Relaxed structures from a DFT study of randomly placed interstitial O atoms in IrSi (Pnma); 12.0 per 100 lattice sites

They can include metastable forms, forms that only their symmetry keeps from distorting, and reference structures, such as a clean host or a free molecule. Many lattices were held, and may come from another functional. Learned potentials proposed many of the starting structures, and made any amorphous part.

A periodic cell (100 Ir, 24 O and 100 Si atoms), relaxed in PBEsol with the lattice free:
224
Lattice="-5.6156 -3.4298 12.9105 -5.5682 13.8413 0.0532 -11.0702 -6.9186 -6.3991" pbc="T T T"
Si -14.91 2.564 -5.792
Ir -11.016 -6.171 -4.989
Ir -11.121 -3.164 -4.986
Ir -13.68 0.787 -4.734
Ir -13.881 4.326 -4.389
Ir -13.831 7.843 -4.338
Si -11.883 -0.848 -4.142
Si -12.161 -4.637 -3.531
Si -12.178 2.772 -3.478
Si -12.23 6.017 -3.478
Si -17.668 6.054 -3.407
Si -12.178 9.477 -3.4
Si -10.084 1.085 -2.94
O -14.042 -2.54 -2.773
O -8.923 -2.41 -2.759
Si -9.998 -6.081 -2.663
Si -10.597 -2.647 -2.691
O -14.273 0.727 -2.687
Si -15.948 0.73 -2.615
Si -9.867 4.239 -2.64
Si -15.722 4.393 -2.6
Si -10.226 7.89 -2.248
Ir -8.379 2.496 -1.966
Ir -11.171 -0.596 -1.88
Ir -8.369 -0.498 -1.862
Ir -13.967 2.804 -1.836
Ir -13.923 5.83 -1.817
Ir -8.391 -4.317 -1.742
Ir -13.897 -4.472 -1.491
Ir -5.548 2.486 -1.472
Ir -8.485 6.421 -1.473
Ir -8.504 9.554 -1.446
Ir -11.156 -4.459 -1.286
Ir -5.639 -1.058 -1.292
Ir -13.719 -0.866 -1.318
Ir -16.701 2.568 -1.3
Ir -11.162 5.583 -1.25
Ir -11.201 2.58 -1.217
Ir -16.687 6.145 -1.169
Ir -11.28 9.958 -1.185
O -11.463 7.77 -0.766
Si -7.807 4.391 -0.558
O -6.137 4.408 -0.487
Si -13.223 7.704 -0.53
Si -7.464 -2.482 -0.392
Si -7.21 0.962 -0.422
Si -12.87 4.224 -0.354
Si -12.891 -6.211 -0.299
Si -12.887 -2.76 -0.27
Si -1.781 0.808 -0.322
Si -12.866 1.046 -0.285
Si -18.324 4.219 -0.265
Si -7.176 11.281 -0.268
Si -7.346 7.865 -0.097
Si -3.763 6.227 0.198
O -10.717 -0.867 0.251
Si -3.863 -0.881 0.344
Si -9.372 -4.269 0.433
Si -14.867 2.566 0.402
Si -9.373 2.623 0.37
Si -9.07 -0.749 0.504
Si -14.772 -4.352 0.597
O -15.99 -0.841 0.634
Si -14.987 6.016 0.571
Si -9.452 9.752 0.629
Si -3.822 2.57 0.726
Si -9.596 6.084 0.655
Si -14.325 -0.885 0.878
Ir -11.068 -5.852 1.316
Ir -16.579 4.101 1.344
Ir -11.217 -2.797 1.429
Ir -5.602 -2.519 1.352
Ir -5.501 0.703 1.389
Ir -16.66 1.121 1.401
Ir -11.017 4.168 1.376
Ir -5.467 7.629 1.433
Ir -11.096 1.072 1.5
Ir -5.436 4.565 1.496
Ir -2.721 4.656 1.491
Ir -10.99 8.135 1.486
Ir -5.546 11.461 1.462
Ir -16.827 -2.693 1.616
Ir -8.276 1.119 1.668
Ir -13.786 4.25 1.736
Ir -2.718 0.665 1.837
Ir -13.799 7.77 1.82
Ir -8.421 -2.622 1.866
Ir -8.267 4.378 1.914
Ir -8.335 11.565 1.926
Ir -13.882 -5.931 1.999
Ir -13.861 1.096 2.035
Ir -19.366 4.008 1.994
Ir -8.276 7.428 2.071
Ir -14.004 -2.802 2.172
Si -17.175 6.071 2.531
Si -11.993 6.12 2.527
Si -6.462 2.703 2.582
O -7.829 9.463 2.638
O -13.293 -7.933 2.655
Si -6.137 9.544 2.688
Si -6.708 -1.002 2.784
Si -12.211 -0.9 2.757
Si -17.411 -0.785 2.768
Si -12.235 9.62 2.834
Si -12.225 -4.369 2.905
Si -17.71 2.549 2.936
Si -12.094 2.659 2.911
Si -6.656 5.949 2.947
Si -4.552 -2.521 3.537
Si -10.065 -5.841 3.571
Si -10.183 -2.584 3.558
Si -4.646 4.401 3.637
Si -15.667 -6.182 3.659
O -8.797 0.595 3.709
Si -15.624 0.895 3.681
Si -15.974 4.33 3.746
Si -10.037 4.278 3.657
O -14.315 4.508 3.73
Si -10.173 7.96 3.677
Si -15.819 -2.682 3.839
O -3.41 0.632 3.822
Si -10.473 0.728 3.781
Si -5.078 0.763 3.773
Ir -8.416 -4.21 4.496
Ir -8.412 -1.318 4.521
Ir -13.925 -0.774 4.491
Ir -13.875 6.472 4.632
Ir -13.867 -8.062 4.703
Ir -14.049 -4.237 4.711
Ir -2.828 -1.249 4.696
Ir -13.789 2.393 4.707
Ir -19.473 2.62 4.745
Ir -11.099 6.113 4.69
Ir -8.453 9.571 4.723
Ir -19.61 -0.724 4.802
Ir -8.251 2.476 4.786
Ir -5.596 2.711 4.809
Ir -16.697 6.244 4.804
Ir -8.399 6.247 4.827
Ir -16.818 -4.615 4.914
Ir -16.717 -0.896 5.01
Ir -16.62 2.553 4.975
Ir -16.708 -7.857 5.088
Ir -11.231 -4.004 5.106
Ir -5.666 -1.101 5.15
Ir -11.015 2.51 5.075
Ir -5.641 5.916 5.11
Ir -11.202 9.829 5.052
Ir -11.17 -1.089 5.186
Si -13.214 4.438 5.839
Si -13.36 -6.147 5.889
Si -7.536 4.337 5.943
O -11.683 -5.922 5.973
Si -12.975 -2.525 6.034
Si -7.308 0.556 6.007
Si -12.712 0.79 6.002
Si -7.319 -2.672 6.121
Si -18.349 -2.358 6.054
O -11.553 4.425 6.093
O -11.459 7.889 6.146
Si -7.375 7.942 6.103
Si -13.126 8.02 6.109
O -17.179 0.928 6.225
Si -18.837 0.923 6.269
Si -18.637 4.272 6.286
O -16.988 4.302 6.4
Si -14.824 -0.817 6.701
Si -9.521 -4.125 6.828
Si -9.381 -0.988 6.801
Si -9.472 9.647 6.829
Si -14.99 -7.968 6.881
Si -3.833 -1.048 6.858
O -5.353 2.292 6.936
Si -9.301 2.381 6.913
Si -14.749 2.515 6.941
Si -14.884 6.29 6.89
Si -9.341 6.172 7.021
Si -14.696 -4.262 7.09
Si -20.489 2.686 7.136
O -16.397 -3.961 7.336
Ir -5.491 -2.641 7.839
Ir -11.111 -2.535 7.807
Ir -16.602 -1.846 7.81
Ir -5.503 0.308 7.822
Ir -11.029 0.801 7.807
Ir -11.172 -6.274 8.044
Ir -14.003 4.437 8.004
Ir -13.971 -6.234 8.125
Ir -8.483 4.153 8.117
Ir -11.148 4.841 8.124
Ir -8.265 0.575 8.199
Ir -13.83 0.656 8.175
Ir -16.543 1.02 8.234
Ir -8.283 -2.621 8.258
Ir -13.864 -2.373 8.333
Ir -11.132 7.913 8.271
Ir -8.415 8.149 8.305
Ir -13.986 8.193 8.267
Ir -16.619 4.304 8.489
Si -11.805 2.77 9.006
Si -12.311 -4.301 9.098
O -8.033 6.241 9.135
Si -6.735 2.439 9.172
Si -6.691 -1.019 9.336
Si -12.164 -0.831 9.251
O -13.453 2.655 9.326
O -13.693 6.203 9.338
Si -12.213 9.579 9.483
Si -12.05 6.278 9.636
Si -10.186 -6.014 10.1
Si -4.581 -2.679 10.117
Si -10.566 -2.723 10.157
Si -10.478 0.974 10.194
Si -10.179 4.596 10.206
O -8.892 -2.8 10.274
O -8.81 1.137 10.258
Si -10.275 7.929 10.524
Ir -8.424 3.172 10.923
Ir -8.452 -4.726 11.067
Ir -8.427 -0.879 11.453
Ir -11.22 2.971 11.502
Ir -11.234 9.76 11.774
Ir -11.316 5.999 11.905
Si -7.246 0.817 12.44

A periodic cell (100 Ir, 24 O and 100 Si atoms), relaxed in PBEsol with the lattice free:
224
Lattice="11.1399 3.397 6.5265 0.0377 -13.7594 6.5525 5.522 -6.8225 -12.9512" pbc="T T T"
Ir 5.503 -9.205 -11.252
Ir 5.553 -6.014 -11.284
O 8.686 -7.547 -10.141
Si 6.726 -9.6 -9.287
Si 6.68 -5.869 -9.259
Ir 8.335 -11.346 -8.377
Ir 8.271 -8.116 -8.08
Ir 5.572 -11.409 -7.957
Ir 11.032 -7.56 -8.04
Ir 10.922 -4.376 -7.996
Ir 5.583 -14.179 -7.856
Ir 5.547 -7.267 -7.753
Ir 5.476 -4.318 -7.74
O 5.178 -9.401 -7.281
Si 9.106 -6.054 -7.235
O 5.136 -16.022 -6.951
Si 3.74 -5.77 -6.876
Si 9.434 -12.882 -6.805
Si 9.366 -9.703 -6.776
Si 7.38 -4.359 -6.18
Si 7.46 -17.843 -6.072
Si 7.33 -14.386 -6.081
Si 7.328 -11.289 -6.12
Si 7.29 -7.939 -5.974
Si 13.145 -7.887 -6.001
O 11.459 -7.802 -5.982
O 11.5 -4.393 -5.979
Si 13.175 -4.377 -5.856
Ir 5.635 -12.764 -5.172
Ir 11.223 -12.798 -5.092
Ir 5.672 -9.657 -5.146
Ir 5.525 -5.849 -5.144
Ir 11.122 -9.805 -5.009
Ir 8.323 -6.134 -4.978
Ir 5.552 -16.7 -4.94
Ir 2.719 -5.677 -4.82
Ir 13.907 -6.211 -4.663
Ir 8.288 -16.037 -4.644
Ir 11.065 -6.117 -4.649
Ir 2.83 -2.599 -4.57
Ir 8.409 -12.816 -4.509
Ir 8.368 -9.91 -4.518
Ir 13.937 -9.497 -4.45
Si 4.611 -7.775 -3.988
Si 5.087 -14.666 -3.852
Si 9.964 -17.893 -3.727
Si 10.112 -14.448 -3.672
Si 4.522 -4.179 -3.747
Si 4.582 -11.205 -3.609
O 8.682 -7.928 -3.578
Si 15.669 -7.865 -3.625
Si 10.065 -11.291 -3.53
Si 15.613 -11.167 -3.51
Si 10.36 -7.98 -3.515
Si 10.328 -4.271 -3.523
O 8.678 -4.227 -3.451
Si 4.519 -18.08 -3.448
Si 15.63 -4.198 -3.413
Si 6.544 -2.506 -3.118
Si 6.509 -5.907 -2.958
Si 6.61 -16.517 -2.862
Si 6.49 -9.576 -2.902
Si 6.674 -12.981 -2.761
Si 12.218 -12.862 -2.78
Si 12.175 -9.547 -2.761
O 2.245 -5.933 -2.786
Si 11.674 -16.27 -2.655
O 13.35 -2.44 -2.667
O 13.363 -6.093 -2.629
Si 11.68 -2.489 -2.524
Si 11.696 -6.087 -2.421
Ir 8.271 -17.95 -2.006
Ir 8.343 -14.655 -2.05
Ir 5.608 -7.696 -1.88
Ir 13.914 -14.513 -1.821
Ir 2.87 -11.36 -1.754
Ir 13.927 -10.964 -1.776
Ir 2.846 -7.863 -1.818
Ir 2.749 -4.039 -1.83
Ir 2.721 -1.219 -1.785
Ir 8.377 -10.782 -1.664
Ir 13.916 -8.016 -1.71
Ir 5.455 -0.991 -1.731
Ir 5.672 -11.299 -1.567
Ir 5.648 -4.029 -1.625
Ir 5.594 -14.977 -1.453
Ir 11.112 -11.252 -1.483
Ir 8.219 -7.709 -1.462
Ir 13.924 -4.162 -1.464
Ir 11.065 -14.417 -1.256
Ir 8.314 -4.422 -1.348
Ir 11.104 -8.006 -1.181
Ir 11.131 -4.259 -1.088
Si 9.176 -12.846 -0.651
Si 9.454 -16.221 -0.533
Si 14.612 -12.871 -0.473
Si 3.6 -6.044 -0.526
O 5.259 -5.909 -0.454
Si 14.59 -16.295 -0.427
Si 3.587 -13.112 -0.359
Si 3.566 -9.502 -0.44
O 5.22 -9.454 -0.368
Si 14.649 -6.05 -0.369
Si 3.995 -2.638 -0.384
O 16.268 -16.377 -0.301
Si 3.843 -16.305 -0.296
Si 9.321 -2.55 -0.281
O 5.25 -13.03 -0.217
Si 15.021 -9.426 -0.241
Si 9.418 -6.113 -0.202
Si 9.336 -9.316 -0.115
Si 7.383 -14.723 0.251
Si 1.803 -7.746 0.331
Si 12.742 -14.635 0.438
Si 1.711 -1.018 0.392
O 5.826 -0.877 0.385
Si 12.819 -0.726 0.363
O 11.656 -11.139 0.522
Si 7.326 -10.974 0.503
Si 12.91 -7.806 0.475
Si 2.116 -4.346 0.497
Si 13.312 -11.118 0.637
Si 7.476 -0.842 0.591
Si 7.303 -7.673 0.656
Si 7.318 -4.273 0.701
Si 12.878 -4.278 0.749
Si 2.309 -11.242 0.844
Ir 5.636 -16.405 1.236
Ir 11.277 -6.213 1.345
Ir 8.192 -12.871 1.438
Ir 11.102 -2.421 1.438
Ir 11.039 -13.016 1.526
Ir 8.371 -16.393 1.556
Ir 11.154 -9.242 1.606
Ir 5.73 -6.027 1.631
Ir 5.545 -2.855 1.631
Ir 11.066 -16.175 1.7
Ir 5.738 -9.35 1.665
Ir 13.871 -16.2 1.788
Ir 2.781 -13.277 1.812
Ir 13.923 -13.144 1.788
Ir 2.922 -6.198 1.83
Ir 2.82 -2.635 1.758
Ir 5.541 -12.578 1.868
Ir 2.942 -9.241 1.932
Ir 13.942 -9.225 1.992
Ir 14.057 -6.171 2.003
Ir 8.302 -2.39 2.036
Ir 8.536 -6.309 2.1
Ir 8.344 0.793 2.124
Ir 8.454 -9.094 2.159
Si 4.68 -14.671 2.62
Si 10.641 -4.388 2.673
Si 4.838 -0.789 2.708
O 14.561 -11.186 2.82
O 8.709 -11.143 2.807
O 8.948 -4.37 2.784
Si 10.059 -0.761 2.843
O 8.524 -14.519 2.925
Si 10.395 -11.134 2.861
Si 10.184 -14.504 3
Si 4.672 -7.683 3.026
Si 4.573 -4.41 3.007
Si 4.631 -10.882 3.116
Si 10.224 -7.682 3.06
Si 1.167 -6.041 3.482
Si 12.172 0.86 3.544
Si 1.094 -9.273 3.627
Si 6.544 0.895 3.639
Si 12.125 -12.889 3.68
Si 12.349 -6.12 3.738
Si 6.62 -6.047 3.835
Si 12.168 -9.443 3.922
Si 6.7 -9.29 3.908
Si 6.546 -2.642 3.896
Si 11.708 -2.533 3.878
O 2.456 -13.008 3.967
Si 6.301 -12.679 4.082
Ir 13.849 -14.237 4.647
Ir 2.833 -7.636 4.587
Ir 2.827 -10.677 4.658
Ir 8.387 -7.566 4.745
Ir 8.304 -1.063 4.72
Ir 13.853 -11.383 4.802
Ir 8.353 -4.451 4.838
Ir 8.285 2.331 4.766
Ir 8.245 -11.414 4.905
Ir 11.065 -0.622 4.945
Ir 8.27 -14.56 5.017
Ir 11.204 -7.609 5.147
Ir 11.139 -4.481 5.107
Ir 11.012 -11.208 5.168
Ir 11.079 2.252 5.152
Ir 11.053 -14.389 5.26
Ir 5.598 -7.677 5.34
Ir 5.586 -4.402 5.304
Ir 5.556 -10.827 5.434
Si 4.039 -12.721 5.904
Si 9.328 -9.465 5.931
Si 9.464 -2.745 6.057
Si 9.345 0.734 6.116
Si 3.855 -9.23 6.182
Si 9.311 -12.879 6.333
Si 9.438 -6.014 6.251
Si 12.805 -11.346 6.933
Si 7.38 -7.619 6.972
Si 7.433 -4.365 7.024
O 11.581 -1.043 7.042
Si 7.386 -11.192 7.116
O 11.768 -7.713 7.218
Ir 11.172 -12.884 7.833
Ir 11.197 -2.972 7.835
Ir 2.781 -12.847 7.918
Ir 5.553 -12.612 7.95
Ir 11.264 -5.751 7.914
Ir 5.578 -9.327 7.962
Ir 8.389 -9.326 8.077
Ir 11.071 -9.765 8.164
Ir 8.487 -6.053 8.551
Si 10.126 -7.746 9.273
Si 10.057 -11.382 9.462
O 7.796 -9.607 10.092
Si 11.901 -9.586 10.339
Ir 11.231 -7.635 11.356

A periodic cell (100 Ir, 24 O and 100 Si atoms), relaxed in PBEsol with the lattice free:
224
Lattice="5.5329 -10.4475 -6.4503 -11.1281 -10.4688 -0.0212 -5.5384 6.9267 -12.8407" pbc="T T T"
Si -9.408 -11.424 -18.826
Ir -5.57 -9.507 -18.14
Ir -2.798 -6.143 -17.973
Ir -11.086 -13.078 -17.91
Ir -5.654 -5.952 -17.689
Ir -8.354 -9.436 -17.517
Ir -2.653 -2.836 -17.376
Si -11.807 -11.277 -16.701
Si -6.177 -11.263 -16.721
O -7.837 -11.51 -16.629
Si -6.622 -7.88 -16.61
Si -6.587 -4.24 -16.458
O -2.347 -0.75 -16.508
Si -0.966 -4.294 -16.344
Si -4.518 -9.495 -15.842
O -3.174 -6.195 -15.838
Si -10.046 -13.129 -15.729
Si -10.003 -9.619 -15.738
Si -4.843 -6.075 -15.561
O -8.896 -5.988 -15.616
Si -4.445 -2.661 -15.616
Si 1.215 -5.824 -15.453
Si -10.562 -6.144 -15.44
Si -4.771 0.795 -15.323
Ir -2.763 -8.075 -14.877
Ir -8.297 -14.65 -14.774
Ir 0.014 -7.796 -14.687
Ir -8.359 -4.147 -14.726
Ir -8.396 -1.387 -14.697
Ir -11.039 -11.364 -14.552
Ir -8.31 -8.145 -14.643
Ir -2.732 -4.193 -14.64
Ir -8.241 -11.483 -14.514
Ir -13.949 -7.744 -14.462
Ir -2.721 -1.048 -14.421
Ir -5.536 -11.027 -14.314
Ir -11.138 -8.12 -14.263
Ir -5.542 -8.026 -14.349
Ir -5.528 -4.181 -14.198
Ir -11.196 -4.263 -14.142
Ir 0.027 -3.989 -14.111
Ir -5.578 -1.125 -14.065
Si -12.977 -9.611 -13.364
Si -1.515 -9.37 -13.394
Si -7.805 -6.17 -13.369
Si -2.115 -6.171 -13.393
Si -7.133 -13.115 -13.255
Si -12.787 -6.106 -13.302
O -6.136 -6.145 -13.328
O -0.43 -6.012 -13.349
Si -7.268 0.432 -13.271
Si -7.313 -9.648 -13.236
Si -12.94 -2.725 -13.234
Si -7.26 -2.744 -13.13
Si -1.789 -2.721 -13.093
Si -3.788 -11.134 -12.615
Si -9.282 -14.692 -12.499
O -10.632 -11.613 -12.484
Si -3.931 -7.921 -12.473
Si 1.939 -7.732 -12.487
Si -14.841 -4.467 -12.544
Si -9.455 -1.041 -12.477
Si -9.218 2.41 -12.497
Si -9.455 -7.949 -12.397
Si -3.84 -4.428 -12.444
Si -9.396 -4.313 -12.44
O -5.295 2.642 -12.431
O -5.324 5.587 -12.391
Si -8.963 -11.501 -12.327
Si -3.775 -1.12 -12.318
Si -3.623 2.631 -12.282
Ir -5.457 -12.941 -11.588
Ir -11.195 -9.654 -11.552
Ir 0.121 -8.781 -11.588
Ir -11.122 -5.971 -11.607
Ir -2.718 -12.794 -11.475
Ir -5.543 -9.735 -11.538
Ir -5.511 -2.804 -11.469
Ir -11.079 -2.742 -11.495
Ir -5.609 0.397 -11.473
Ir 0.026 -2.966 -11.382
Ir -2.589 -9.487 -11.292
Ir -5.594 -5.917 -11.283
Ir -8.351 -16.427 -11.245
Ir 0.006 -5.984 -11.216
Ir -2.827 -6.2 -11.094
Ir -8.396 -5.933 -11.084
Ir -8.366 0.631 -11.086
Ir -2.913 0.731 -11.129
Ir -8.392 -9.715 -11.038
Ir -13.844 -2.987 -11.007
Ir -8.301 -2.685 -11.034
Ir -8.255 -13.278 -10.897
Ir -13.873 -5.823 -10.94
Ir -2.791 -3.041 -10.931
Ir -5.635 4.192 -10.852
Si -0.872 -11.365 -10.711
Si -11.706 -7.85 -10.297
Si -6.706 2.208 -10.258
Si -6.434 -14.81 -10.203
Si -6.193 -7.834 -10.211
O -13.391 -7.722 -10.195
Si -6.685 -11.384 -10.114
Si -6.597 -1.107 -10.078
Si -0.726 -0.985 -10.101
O -7.846 -7.849 -9.964
Si -1.151 -7.65 -9.985
Si -12.054 -4.407 -10.04
O -2.39 -1.097 -9.954
Si -6.536 -18.466 -9.915
Si -6.651 -4.407 -9.926
Si -1.085 -4.391 -9.904
O -3.216 -12.988 -9.436
Si 0.899 -9.33 -9.39
O -3.32 -9.519 -9.299
Si -10.069 -13.12 -9.202
Si -4.87 -13.044 -9.223
Si -10.072 -9.781 -9.221
Si -10.077 -6.091 -9.228
Si -4.529 -6.067 -9.189
Si -4.541 -2.897 -9.188
Si -4.643 0.747 -9.213
Si -4.97 -9.628 -9.052
O 2.378 -6.085 -9.089
Si -10.428 -2.542 -9.058
Si -4.646 -16.673 -8.969
Si 0.686 -5.973 -8.966
O -8.75 -2.395 -8.917
Ir -0.231 -11.166 -8.52
Ir -8.431 -11.48 -8.42
Ir -2.787 -15.086 -8.313
Ir 2.526 -10.767 -8.258
Ir 2.709 -8.05 -8.251
Ir -2.835 -4.504 -8.313
Ir -8.295 -0.405 -8.315
Ir -8.3 -14.54 -8.235
Ir -2.765 -7.554 -8.213
Ir -8.37 -4.65 -8.226
Ir -2.885 -11.309 -8.067
Ir -11.003 -8.013 -8.075
Ir -2.713 2.593 -8.135
Ir -5.566 -1.155 -7.995
Ir -8.267 -7.81 -7.874
Ir -2.866 -0.713 -7.895
Ir -5.571 -14.806 -7.808
Ir -11.221 -11.406 -7.818
Ir -0.014 -7.753 -7.757
Ir -11.069 -4.313 -7.827
Ir -5.628 -18.533 -7.696
Ir -5.666 -11.402 -7.696
Ir -5.523 -7.712 -7.744
Ir -5.601 -4.494 -7.667
Ir -0.058 -4.129 -7.655
Si -7.283 -16.555 -7.019
Si -2.09 -13.166 -6.989
Si -13.097 -6.033 -6.967
Si -7.139 -2.715 -7
Si -1.794 -16.679 -6.941
O -0.425 -12.903 -6.937
O -0.522 -9.751 -6.908
Si -7.345 -9.703 -6.907
Si -1.901 -2.663 -6.921
Si -7.299 -13.028 -6.793
Si -2.175 -9.493 -6.846
O -11.446 -6.214 -6.773
Si -1.608 -6.067 -6.792
Si -1.684 0.966 -6.779
Si 3.798 -9.515 -6.732
Si -7.292 -6.089 -6.743
Si -9.478 -11.288 -6.169
Si -3.888 -14.839 -6.099
Si -3.743 -4.482 -6.072
Si 1.771 -11.186 -5.999
Si 1.762 -7.829 -6.011
Si -9.328 -4.244 -5.969
Si 1.711 -4.141 -6.024
Si -3.757 -11.361 -5.916
Si -9.394 -7.939 -5.882
Si -3.892 -7.798 -5.924
Si -3.52 -0.779 -5.681
O -5.233 -0.437 -5.524
Ir -5.577 -16.507 -5.302
Ir -0.031 -2.446 -5.256
Ir -5.534 -9.837 -5.174
Ir -11.051 -9.527 -5.179
Ir -5.536 -6.093 -5.052
Ir -5.506 -3.115 -5.092
Ir -5.605 -12.927 -5.02
Ir 2.68 -5.975 -4.975
Ir 0.125 -9.527 -4.924
Ir -2.861 -13.245 -4.817
Ir 0.04 -6.335 -4.839
Ir -11.086 -6.351 -4.655
Ir -2.709 -6.063 -4.699
Ir -8.429 -5.938 -4.655
Ir -2.765 -2.806 -4.695
Ir -8.368 -12.711 -4.605
Ir -8.322 -9.954 -4.591
Ir -2.727 -9.502 -4.513
Ir -2.696 1.119 -4.436
Si -6.211 -8.011 -3.879
Si -0.825 -4.309 -3.946
Si -6.289 -14.857 -3.825
O -7.89 -8.017 -3.792
Si -1.149 -0.764 -3.813
O -7.965 -14.649 -3.726
Si -6.707 -4.494 -3.67
Si -6.628 -11.318 -3.567
Si -0.99 -7.977 -3.507
Si 0.919 -2.407 -3.031
Si -4.579 -9.72 -2.904
Si -4.832 -2.656 -2.886
Si -10.15 -9.696 -2.821
O -3.364 -6.469 -2.707
Si -5.034 -6.243 -2.663
O -3.176 -2.362 -2.399
Ir -8.509 -11.366 -1.903
Ir -8.412 -7.985 -1.703
Ir -2.584 -4.784 -1.739
Ir -0.046 -4.038 -1.738
Ir -0.271 -0.939 -1.604
Ir -5.655 -8.155 -1.402
Ir -5.512 -4.432 -1.45
Si -2.035 -2.604 -0.898
